Relaxed crystal structures

Sc3AlN (Pm-3m), relaxed in r2SCAN:
{"group": "Pm-3m", "cell": {"a": 4.404}, "sites": [["Sc", "3c", 0, 0.5, 0.5], ["Al", "1a", 0, 0, 0], ["N", "1b", 0.5, 0.5, 0.5]]}

ScAlB4 (P6/mmm), relaxed in r2SCAN:
{"group": "P6/mmm", "cell": {"a": 3.059, "c": 6.784}, "sites": [["Sc", "1a", 0, 0, 0], ["Al", "1b", 0, 0, 0.5], ["B", "4h", "1/3", "2/3", 0.2649]]}

ScZrAl6 (Fm-3m), relaxed in r2SCAN:
{"group": "Fm-3m", "cell": {"a": 8.172}, "sites": [["Sc", "4a", 0, 0, 0], ["Zr", "4b", 0.5, 0.5, 0.5], ["Al", "24d", 0, 0.25, 0.25]]}

ScMgAl6 (Fm-3m), relaxed in r2SCAN:
{"group": "Fm-3m", "cell": {"a": 8.189}, "sites": [["Sc", "4a", 0, 0, 0], ["Mg", "4b", 0.5, 0.5, 0.5], ["Al", "24d", 0, 0.25, 0.25]]}

Sc3MgAl12 (Im-3m), relaxed in r2SCAN:
{"group": "Im-3m", "cell": {"a": 8.185}, "sites": [["Mg", "2a", 0, 0, 0], ["Sc", "6b", 0, 0.5, 0.5], ["Al", "24h", 0, 0.2496, 0.2496]]}

ScGaAl2 (P4/mmm), relaxed in r2SCAN:
{"group": "P4/mmm", "cell": {"a": 4.065, "c": 4.072}, "sites": [["Sc", "1a", 0, 0, 0], ["Ga", "1c", 0.5, 0.5, 0], ["Al", "2e", 0, 0.5, 0.5]]}

LuScAl6 (Fm-3m), relaxed in r2SCAN:
{"group": "Fm-3m", "cell": {"a": 8.248}, "sites": [["Sc", "4a", 0, 0, 0], ["Lu", "4b", 0.5, 0.5, 0.5], ["Al", "24d", 0, 0.25, 0.25]]}

ScAl2B6 (P6/mmm), relaxed in r2SCAN:
{"group": "P6/mmm", "cell": {"a": 3.031, "c": 10.071}, "sites": [["Sc", "1a", 0, 0, 0], ["Al", "2e", 0, 0, 0.3343], ["B", "4h", "1/3", "2/3", 0.18], ["B", "2d", "1/3", "2/3", 0.5]]}

ScAl3 (I4/mmm), relaxed in r2SCAN:
{"group": "I4/mmm", "cell": {"a": 4.024, "c": 17.122}, "sites": [["Sc", "4e", 0, 0, 0.1191], ["Al", "4c", 0, 0.5, 0], ["Al", "4d", 0, 0.5, 0.25], ["Al", "4e", 0, 0, 0.3743]]}

ScAl3 (R-3m), relaxed in r2SCAN:
{"group": "R-3m", "cell": {"a": 5.811, "c": 35.052}, "sites": [["Sc", "3a", 0, 0, 0], ["Sc", "6c", 0, 0, 0.1331], ["Sc", "6c", 0, 0, 0.3996], ["Al", "9e", 0.5, 0, 0], ["Al", "18h", 0.5003, 0.4997, 0.1333], ["Al", "18h", 0.4918, 0.5082, 0.3999]]}
